Relaxed structures from a DFT study of Ge on Ru's site at the antiphase boundary on (110) in RuAl (Pm-3m)

They can include metastable forms and reference structures, such as a clean host or a free molecule. Learned potentials proposed many of the starting structures, and made any amorphous part.

A guest at one site (Al66GeRu65), relaxed in r2SCAN:
132
Lattice="0 8.4377 0 -8.9495 0 0 -1.4916 0.5593 23.3739" pbc="T T T"
Ru -8.941 1.815 0.934
Ru -5.962 1.815 0.935
Ru -2.969 1.814 0.936
Al -4.466 3.924 0.95
Ru -8.939 6.033 0.946
Al -7.454 8.143 0.946
Al -4.466 8.144 0.948
Al -1.478 8.143 0.945
Al -7.455 3.926 0.951
Al -1.479 3.926 0.95
Ru -5.957 6.032 0.952
Ru -2.974 6.033 0.952
Al -7.462 1.821 3.044
Al -4.466 1.819 3.016
Al -1.468 1.82 3.045
Ru -8.94 3.935 3.064
Ru -5.96 3.931 3.056
Ru -2.969 3.931 3.056
Al -7.457 6.038 3.07
Al -4.464 6.04 3.068
Al -1.474 6.038 3.069
Ru -8.939 8.144 3.056
Ru -5.962 8.147 3.051
Ru -2.967 8.147 3.051
Ru -5.941 1.827 5.111
Ru -2.992 1.826 5.11
Ru -8.94 1.822 5.173
Al -7.46 3.935 5.185
Al -4.466 3.944 5.165
Al -1.472 3.934 5.185
Ru -8.94 6.047 5.201
Ru -5.964 6.043 5.171
Ru -2.964 6.043 5.172
Al -4.465 8.141 5.155
Al -7.459 8.151 5.178
Al -1.472 8.152 5.177
Al -1.562 1.821 7.15
Al -7.37 1.82 7.154
Al -4.467 1.812 7.203
Al -4.466 6.035 7.249
Ru -5.957 3.922 7.294
Ru -2.978 3.921 7.294
Al -7.463 6.037 7.273
Al -1.47 6.036 7.275
Ru -5.958 8.146 7.28
Ru -2.976 8.147 7.281
Ru -8.941 3.863 7.393
Ru -8.942 8.212 7.396
Al -4.465 3.975 9.323
Al -7.357 8.118 9.348
Al -1.572 8.115 9.35
Al -4.465 8.177 9.318
Ru -5.906 1.838 9.423
Ru -3.019 1.837 9.421
Ge -8.944 1.91 9.394
Al -7.38 4.042 9.369
Al -1.551 4.044 9.369
Ru -8.938 6.067 9.495
Ru -5.918 6.058 9.48
Ru -3.01 6.058 9.483
Ru -7.458 2.331 11.498
Ru -1.485 2.328 11.495
Ru -4.473 2.351 11.554
Ru -7.46 6.596 11.591
Ru -4.473 6.58 11.586
Ru -1.482 6.597 11.593
Al -8.947 4.447 11.729
Al -5.963 4.459 11.737
Al -2.977 4.458 11.738
Al -5.962 8.671 11.747
Al -2.981 8.671 11.747
Al -8.945 8.66 11.826
Al -8.948 2.364 13.755
Al -5.972 2.371 13.761
Al -2.962 2.371 13.762
Ru -7.454 4.477 13.758
Ru -4.47 4.472 13.762
Ru -1.485 4.478 13.76
Al -8.943 6.587 13.806
Al -5.957 6.588 13.798
Al -2.982 6.587 13.799
Ru -7.443 8.696 13.798
Ru -4.468 8.707 13.775
Ru -1.496 8.694 13.798
Ru -7.453 2.366 15.872
Ru -4.47 2.365 15.871
Ru -1.484 2.366 15.875
Al -8.944 4.473 15.885
Al -5.963 4.473 15.884
Al -2.976 4.473 15.884
Ru -7.452 6.578 15.892
Ru -4.471 6.578 15.889
Ru -1.486 6.577 15.892
Al -8.945 8.694 15.899
Al -5.955 8.694 15.899
Al -2.983 8.695 15.901
Al -8.942 2.368 17.983
Al -5.962 2.368 17.981
Al -2.979 2.367 17.98
Ru -7.453 4.477 18
Ru -4.47 4.477 17.997
Ru -1.488 4.477 18.001
Al -8.944 6.587 17.994
Al -5.961 6.587 17.994
Al -2.979 6.588 17.993
Ru -7.452 8.697 18.003
Ru -4.471 8.699 18.005
Ru -1.486 8.698 18.004
Ru -7.453 2.374 20.098
Ru -4.47 2.374 20.097
Ru -1.487 2.374 20.096
Al -8.943 4.482 20.108
Al -5.96 4.482 20.108
Al -2.98 4.482 20.107
Ru -7.452 6.592 20.105
Ru -4.47 6.593 20.104
Ru -1.486 6.592 20.104
Al -8.942 8.701 20.108
Al -5.961 8.702 20.111
Al -2.979 8.701 20.109
Al -8.944 2.374 22.202
Al -5.958 2.374 22.206
Al -2.975 2.373 22.202
Ru -7.451 4.484 22.216
Ru -4.468 4.483 22.216
Ru -1.485 4.485 22.212
Al -8.941 6.592 22.213
Al -5.959 6.593 22.215
Al -2.978 6.593 22.214
Ru -7.451 8.701 22.215
Ru -4.468 8.701 22.215
Ru -1.484 8.7 22.21

A guest at one site (Al66GeRu65), relaxed in r2SCAN:
132
Lattice="0 8.4377 0 -8.9495 0 0 -1.4916 0.5593 23.3739" pbc="T T T"
Ru -8.939 1.822 0.948
Ru -5.959 1.817 0.942
Ru -2.971 1.818 0.943
Al -4.465 3.926 0.947
Ru -8.94 6.031 0.947
Ru -5.958 6.033 0.943
Ru -2.973 6.032 0.944
Al -7.459 8.145 0.93
Al -4.465 8.145 0.887
Al -1.474 8.145 0.929
Al -7.459 3.926 0.951
Al -1.473 3.926 0.951
Ru -5.965 3.93 3.045
Ru -2.962 3.929 3.047
Ru -8.939 8.145 3.042
Ru -5.917 8.149 2.99
Ru -3.012 8.148 2.99
Al -7.455 1.821 3.064
Al -4.464 1.841 3.055
Al -1.474 1.821 3.065
Ru -8.938 3.932 3.078
Al -7.451 6.039 3.066
Al -4.465 6.018 3.064
Al -1.478 6.038 3.066
Al -7.347 8.15 5.009
Al -1.583 8.149 5.009
Al -4.465 3.931 5.142
Ru -8.939 1.746 5.243
Ru -5.953 1.817 5.165
Ru -2.975 1.816 5.166
Al -7.452 3.928 5.169
Al -1.477 3.928 5.169
Ru -5.961 6.046 5.176
Ru -2.969 6.046 5.176
Ru -8.94 6.109 5.236
Al -4.465 8.145 5.154
Ge -8.942 8.191 7.15
Al -4.466 1.784 7.256
Al -7.357 1.924 7.256
Al -1.575 1.923 7.256
Ru -8.941 3.916 7.306
Ru -5.915 3.93 7.289
Ru -3.016 3.928 7.29
Al -7.391 5.936 7.277
Al -1.542 5.935 7.276
Al -4.466 6.061 7.265
Ru -6.042 8.137 7.286
Ru -2.889 8.136 7.286
Al -7.435 3.939 9.33
Al -1.493 3.938 9.333
Al -4.463 8.165 9.303
Ru -8.937 1.771 9.417
Al -4.464 3.957 9.35
Al -7.401 8.168 9.432
Al -1.527 8.168 9.434
Ru -5.952 1.822 9.474
Ru -2.973 1.821 9.474
Ru -8.938 6.038 9.465
Ru -5.965 6.052 9.48
Ru -2.964 6.052 9.481
Ru -7.467 2.352 11.553
Ru -4.474 2.358 11.572
Ru -1.479 2.355 11.556
Ru -7.448 6.586 11.591
Ru -4.473 6.566 11.58
Ru -1.494 6.584 11.592
Al -5.967 4.449 11.74
Al -2.976 4.45 11.741
Al -8.948 4.472 11.726
Al -8.948 8.673 11.754
Al -5.95 8.674 11.759
Al -2.991 8.675 11.759
Al -8.945 2.38 13.79
Al -5.968 2.381 13.791
Al -2.972 2.379 13.791
Ru -7.457 4.488 13.768
Ru -4.47 4.483 13.77
Ru -1.484 4.488 13.77
Al -8.945 6.6 13.803
Al -5.958 6.596 13.802
Al -2.981 6.596 13.802
Ru -7.453 8.708 13.78
Ru -4.47 8.708 13.781
Ru -1.486 8.705 13.781
Ru -7.454 2.371 15.889
Ru -4.471 2.369 15.885
Ru -1.486 2.369 15.889
Al -8.945 4.481 15.889
Al -5.961 4.479 15.886
Al -2.98 4.479 15.886
Ru -7.453 6.584 15.893
Ru -4.471 6.586 15.893
Ru -1.488 6.586 15.894
Al -8.943 8.698 15.892
Al -5.963 8.699 15.892
Al -2.979 8.699 15.893
Al -8.944 2.374 17.994
Al -5.961 2.373 17.993
Al -2.981 2.373 17.991
Ru -7.453 4.482 18
Ru -4.471 4.483 17.999
Ru -1.489 4.483 17.999
Al -8.944 6.591 17.995
Al -5.962 6.591 17.996
Al -2.98 6.592 17.994
Ru -7.453 8.702 17.999
Ru -4.471 8.702 17.999
Ru -1.486 8.703 17.997
Ru -7.454 2.378 20.105
Ru -4.469 2.377 20.104
Ru -1.487 2.38 20.102
Al -8.942 4.485 20.104
Al -5.96 4.485 20.106
Al -2.981 4.485 20.104
Ru -7.454 6.595 20.106
Ru -4.47 6.595 20.105
Ru -1.487 6.592 20.103
Al -8.946 8.704 20.096
Al -5.96 8.704 20.101
Al -2.975 8.704 20.096
Al -8.946 2.377 22.213
Al -5.958 2.375 22.211
Al -2.973 2.377 22.213
Ru -7.451 4.485 22.213
Ru -4.468 4.485 22.213
Ru -1.485 4.485 22.205
Al -8.946 6.592 22.213
Al -5.958 6.594 22.211
Al -2.974 6.593 22.213
Ru -7.458 8.704 22.197
Ru -4.462 8.704 22.197
Ru -1.484 8.703 22.201

A guest at one site (Al66GeRu65), relaxed in r2SCAN:
132
Lattice="0 8.4377 0 -8.9495 0 0 -1.4916 0.5593 23.3739" pbc="T T T"
Ru -8.94 1.817 0.941
Ru -5.924 1.815 0.894
Ru -3.007 1.815 0.896
Al -4.465 3.943 0.94
Ru -5.967 6.034 0.936
Ru -2.963 6.034 0.937
Al -4.466 8.127 0.941
Al -7.457 3.927 0.951
Al -1.475 3.926 0.95
Ru -8.94 6.036 0.973
Al -7.458 8.145 0.954
Al -1.475 8.146 0.954
Al -7.361 1.819 2.931
Al -1.568 1.818 2.929
Ru -5.958 3.925 3.048
Ru -2.971 3.923 3.049
Al -4.465 6.037 3.023
Ru -5.956 8.151 3.05
Al -4.465 1.82 3.059
Ru -8.938 3.862 3.117
Al -7.452 6.039 3.064
Al -1.478 6.039 3.064
Ru -8.94 8.216 3.123
Ru -2.975 8.151 3.051
Ge -8.945 1.817 5.172
Ru -6.042 1.817 5.169
Ru -2.884 1.818 5.168
Al -4.466 3.881 5.16
Al -7.363 4.041 5.16
Al -1.568 4.042 5.16
Ru -8.94 6.038 5.172
Ru -5.895 6.038 5.164
Ru -3.036 6.037 5.165
Al -7.363 8.03 5.163
Al -1.569 8.029 5.163
Al -4.466 8.187 5.163
Ru -8.94 3.843 7.212
Al -7.448 6.03 7.249
Al -1.483 6.03 7.248
Ru -8.941 8.22 7.214
Al -4.466 1.808 7.255
Ru -5.957 3.918 7.287
Ru -2.975 3.918 7.288
Al -4.467 6.028 7.289
Ru -5.957 8.14 7.29
Ru -2.975 8.14 7.29
Al -7.355 1.81 7.383
Al -1.577 1.81 7.385
Al -7.453 3.943 9.312
Al -1.475 3.943 9.314
Al -4.465 3.953 9.333
Al -7.461 8.158 9.311
Al -4.464 8.156 9.331
Al -1.467 8.157 9.312
Ru -8.938 6.024 9.438
Ru -8.94 1.824 9.478
Ru -5.937 1.825 9.516
Ru -2.991 1.824 9.517
Ru -5.965 6.042 9.482
Ru -2.962 6.041 9.481
Ru -7.454 2.36 11.586
Ru -4.473 2.361 11.608
Ru -1.487 2.36 11.589
Ru -7.46 6.579 11.566
Ru -4.473 6.571 11.575
Ru -1.487 6.578 11.567
Al -8.947 4.459 11.717
Al -5.965 4.454 11.736
Al -2.978 4.454 11.736
Al -8.947 8.676 11.734
Al -5.965 8.665 11.738
Al -2.978 8.666 11.739
Al -8.942 2.383 13.798
Al -5.965 2.384 13.803
Al -2.975 2.383 13.803
Ru -7.455 4.494 13.766
Ru -4.469 4.492 13.772
Ru -1.483 4.493 13.768
Al -8.945 6.602 13.792
Al -5.963 6.6 13.792
Al -2.975 6.601 13.793
Ru -7.453 8.708 13.771
Ru -4.47 8.707 13.771
Ru -1.485 8.708 13.772
Ru -7.453 2.373 15.89
Ru -4.47 2.373 15.889
Ru -1.485 2.373 15.889
Al -8.943 4.485 15.885
Al -5.962 4.484 15.886
Al -2.978 4.485 15.885
Ru -7.453 6.592 15.889
Ru -4.472 6.592 15.888
Ru -1.487 6.591 15.89
Al -8.944 8.703 15.887
Al -5.962 8.704 15.888
Al -2.979 8.703 15.887
Al -8.946 2.376 17.986
Al -5.961 2.376 17.989
Al -2.977 2.376 17.985
Ru -7.454 4.487 17.999
Ru -4.47 4.487 17.998
Ru -1.487 4.489 17.997
Al -8.942 6.595 17.992
Al -5.962 6.595 17.994
Al -2.982 6.595 17.99
Ru -7.454 8.704 18
Ru -4.471 8.704 18
Ru -1.487 8.703 17.998
Ru -7.459 2.379 20.092
Ru -4.463 2.379 20.091
Ru -1.486 2.379 20.095
Al -8.947 4.489 20.105
Al -5.96 4.487 20.103
Al -2.975 4.488 20.105
Ru -7.454 6.598 20.107
Ru -4.469 6.598 20.105
Ru -1.487 6.597 20.097
Al -8.947 8.704 20.106
Al -5.96 8.707 20.105
Al -2.975 8.705 20.106
Al -8.952 2.377 22.201
Al -5.958 2.376 22.164
Al -2.968 2.377 22.201
Ru -7.453 4.486 22.207
Ru -4.465 4.488 22.207
Ru -1.484 4.491 22.211
Al -8.954 6.596 22.219
Al -5.959 6.595 22.213
Al -2.965 6.595 22.219
Ru -7.454 8.704 22.208
Ru -4.465 8.702 22.209
Ru -1.485 8.699 22.214

A guest at one site (Al66GeRu65), relaxed in r2SCAN:
132
Lattice="0 8.4377 0 -8.9495 0 0 -1.4916 0.5593 23.3739" pbc="T T T"
Ge -8.945 1.818 0.946
Ru -6.042 1.814 0.946
Ru -2.885 1.814 0.945
Al -4.467 3.877 0.943
Al -7.371 4.04 0.944
Al -1.562 4.041 0.944
Ru -8.94 6.033 0.949
Ru -5.891 6.033 0.945
Ru -3.041 6.032 0.948
Al -7.371 8.029 0.944
Al -1.563 8.027 0.944
Al -4.466 8.192 0.943
Ru -8.94 3.856 2.988
Ru -8.941 8.205 2.99
Al -4.465 1.813 3.053
Ru -5.957 3.918 3.052
Ru -2.974 3.92 3.054
Al -7.452 6.032 3.054
Al -4.467 6.033 3.094
Al -1.477 6.031 3.054
Ru -5.958 8.146 3.053
Ru -2.972 8.144 3.055
Al -7.369 1.814 3.181
Al -1.563 1.814 3.181
Ru -8.941 6.036 5.139
Ru -8.941 1.817 5.168
Ru -5.926 1.817 5.207
Ru -3.006 1.817 5.207
Al -7.456 3.925 5.158
Al -4.467 3.94 5.17
Al -1.476 3.925 5.159
Ru -5.965 6.036 5.173
Ru -2.966 6.036 5.172
Al -7.456 8.143 5.16
Al -4.467 8.128 5.17
Al -1.476 8.143 5.161
Al -7.457 1.806 7.266
Al -4.467 1.807 7.301
Al -1.477 1.806 7.266
Ru -8.941 3.922 7.281
Ru -5.961 3.919 7.287
Ru -2.974 3.92 7.287
Al -7.459 6.026 7.252
Al -4.468 6.025 7.26
Al -1.473 6.026 7.252
Ru -8.942 8.132 7.283
Ru -5.959 8.135 7.289
Ru -2.975 8.135 7.289
Al -7.45 3.954 9.32
Al -4.466 3.954 9.322
Al -1.479 3.954 9.319
Al -7.45 8.171 9.32
Al -4.464 8.169 9.325
Al -1.48 8.17 9.321
Ru -8.941 1.83 9.482
Ru -5.959 1.83 9.486
Ru -2.971 1.829 9.484
Ru -8.937 6.049 9.48
Ru -5.955 6.049 9.478
Ru -2.97 6.046 9.476
Ru -7.454 2.364 11.58
Ru -4.472 2.363 11.577
Ru -1.488 2.363 11.577
Ru -7.454 6.58 11.577
Ru -4.474 6.581 11.573
Ru -1.487 6.582 11.575
Al -8.945 4.459 11.732
Al -5.962 4.459 11.732
Al -2.979 4.46 11.73
Al -8.944 8.676 11.732
Al -5.962 8.676 11.733
Al -2.98 8.676 11.732
Al -8.946 2.383 13.788
Al -5.96 2.383 13.791
Al -2.975 2.383 13.786
Ru -7.452 4.492 13.769
Ru -4.468 4.492 13.768
Ru -1.486 4.492 13.767
Al -8.942 6.601 13.79
Al -5.959 6.602 13.793
Al -2.979 6.601 13.79
Ru -7.452 8.709 13.769
Ru -4.468 8.709 13.768
Ru -1.485 8.707 13.767
Ru -7.459 2.375 15.877
Ru -4.463 2.374 15.876
Ru -1.486 2.375 15.883
Al -8.948 4.488 15.885
Al -5.96 4.485 15.884
Al -2.975 4.488 15.886
Ru -7.453 6.593 15.89
Ru -4.47 6.593 15.888
Ru -1.486 6.594 15.881
Al -8.947 8.704 15.885
Al -5.96 8.706 15.884
Al -2.976 8.703 15.886
Al -5.96 2.376 17.946
Al -8.952 2.375 17.982
Al -2.972 2.375 17.982
Ru -7.456 4.488 17.995
Ru -4.468 4.488 17.996
Ru -1.487 4.49 18
Al -8.957 6.594 17.996
Al -5.961 6.594 17.992
Al -2.967 6.595 17.995
Ru -7.455 8.702 17.995
Ru -4.468 8.702 17.996
Ru -1.486 8.7 17.999
Ru -7.421 2.377 20.054
Ru -4.502 2.377 20.056
Ru -1.486 2.377 20.097
Al -8.952 4.486 20.112
Al -5.96 4.502 20.1
Al -2.969 4.485 20.112
Ru -7.463 6.596 20.092
Ru -4.458 6.596 20.092
Ru -1.487 6.596 20.125
Al -8.952 8.705 20.111
Al -5.96 8.687 20.102
Al -2.969 8.705 20.111
Al -8.859 2.374 22.088
Al -3.059 2.375 22.086
Al -5.96 2.373 22.215
Ru -7.451 4.482 22.207
Ru -4.468 4.48 22.209
Al -8.948 6.592 22.217
Al -5.958 6.594 22.176
Al -2.972 6.592 22.217
Ru -7.452 8.704 22.208
Ru -4.466 8.706 22.209
Ru -1.484 4.418 22.274
Ru -1.484 8.766 22.273

A guest at one site (Al66GeRu65), relaxed in r2SCAN:
132
Lattice="0 8.4377 0 -8.9495 0 0 -1.4916 0.5593 23.3739" pbc="T T T"
Ru -5.958 1.747 0.883
Ru -8.939 1.81 0.949
Ru -2.975 1.808 0.948
Al -7.445 3.922 0.942
Al -4.47 3.922 0.941
Ru -8.94 6.033 0.95
Ru -2.974 6.034 0.948
Ru -5.957 6.093 0.886
Al -1.482 8.142 0.94
Al -1.485 3.922 0.981
Al -7.532 8.14 1.07
Al -4.384 8.14 1.07
Ru -5.957 3.921 3.031
Al -7.44 1.812 3.051
Al -4.474 1.812 3.051
Al -1.483 1.831 3.061
Ru -8.929 3.921 3.065
Ru -2.985 3.921 3.063
Al -7.44 6.031 3.052
Al -4.473 6.032 3.052
Al -1.483 6.014 3.062
Ru -8.973 8.141 3.102
Ru -5.957 8.14 3.058
Ru -2.939 8.14 3.099
Ru -8.938 1.817 5.164
Ru -5.958 1.819 5.162
Ru -2.977 1.818 5.165
Al -7.437 3.923 5.163
Al -4.478 3.923 5.163
Al -1.484 3.923 5.167
Ru -8.939 6.032 5.165
Ru -5.958 6.03 5.161
Ru -2.975 6.032 5.166
Al -7.442 8.141 5.176
Al -4.472 8.141 5.175
Al -1.484 8.142 5.211
Al -7.447 1.806 7.258
Al -4.468 1.807 7.259
Al -1.485 1.805 7.259
Ru -8.942 3.916 7.283
Ru -5.958 3.916 7.29
Ru -2.975 3.916 7.284
Al -7.446 6.022 7.258
Al -4.469 6.022 7.258
Al -1.484 6.024 7.26
Ru -8.937 8.134 7.294
Ru -5.958 8.135 7.289
Ru -2.98 8.134 7.294
Al -7.45 3.949 9.322
Al -4.462 3.95 9.322
Al -1.482 3.95 9.32
Al -7.445 8.168 9.326
Al -4.467 8.169 9.328
Al -1.482 8.169 9.324
Ru -8.938 1.826 9.474
Ru -5.956 1.827 9.477
Ru -2.972 1.828 9.477
Ru -8.939 6.044 9.475
Ru -5.957 6.043 9.478
Ru -2.973 6.046 9.477
Ru -7.453 2.366 11.572
Ru -4.471 2.365 11.575
Ru -1.487 2.363 11.573
Ru -7.454 6.582 11.573
Ru -4.472 6.584 11.576
Ru -1.489 6.581 11.573
Al -8.948 4.459 11.728
Al -5.96 4.46 11.728
Al -2.978 4.459 11.73
Al -8.943 8.678 11.722
Al -5.965 8.679 11.724
Al -2.978 8.679 11.725
Al -8.941 2.387 13.792
Al -5.964 2.387 13.792
Al -2.976 2.386 13.79
Ru -7.452 4.494 13.759
Ru -4.469 4.494 13.767
Ru -1.486 4.493 13.766
Al -8.942 6.603 13.791
Al -5.963 6.603 13.792
Al -2.976 6.605 13.791
Ru -7.452 8.712 13.761
Ru -4.473 8.713 13.756
Ru -1.48 8.713 13.755
Al -2.977 8.705 15.839
Ru -7.452 2.379 15.888
Ru -4.472 2.377 15.885
Ru -1.485 2.377 15.884
Al -8.933 4.486 15.887
Al -5.973 4.487 15.887
Al -2.976 4.487 15.883
Ru -7.452 6.591 15.888
Ru -4.472 6.592 15.886
Ru -1.484 6.592 15.885
Al -8.938 8.706 15.875
Al -5.968 8.706 15.874
Ru -4.437 8.707 17.948
Al -8.937 2.377 17.998
Al -5.97 2.378 17.998
Al -2.978 2.396 17.988
Ru -7.453 4.489 18.018
Ru -4.481 4.488 17.985
Ru -1.476 4.488 17.987
Al -8.936 6.598 17.999
Al -5.971 6.598 17.999
Al -2.977 6.579 17.989
Ru -7.453 8.707 17.991
Ru -1.521 8.707 17.951
Al -9.026 8.707 19.98
Al -5.878 8.707 19.98
Ru -4.47 2.377 20.1
Ru -1.487 2.375 20.101
Al -8.94 4.487 20.109
Al -5.965 4.487 20.108
Al -2.976 4.488 20.069
Ru -4.471 6.6 20.101
Ru -1.485 6.602 20.102
Al -2.978 8.705 20.109
Ru -7.453 2.316 20.163
Ru -7.453 6.662 20.167
Al -2.976 2.329 22.212
Al -9.021 2.488 22.21
Al -5.881 2.489 22.211
Ru -7.451 4.484 22.212
Ru -4.404 4.485 22.21
Ru -1.548 4.484 22.214
Al -9.021 6.48 22.213
Al -5.881 6.48 22.213
Al -2.976 6.64 22.211
Ru -10.349 8.703 22.212
Ge -7.451 8.703 22.212
Ru -4.553 8.704 22.212
